Relaxed crystal structures

Ti3NiAl2O (Fd-3m), relaxed in r2SCAN:
{"group": "Fd-3m", "origin": 2, "cell": {"a": 11.32}, "sites": [["Ti", "48f", 0.4395, 0.125, 0.125], ["Ni", "16c", 0, 0, 0], ["Al", "32e", 0.2076, 0.2076, 0.2076], ["O", "16d", 0.5, 0.5, 0.5]]}
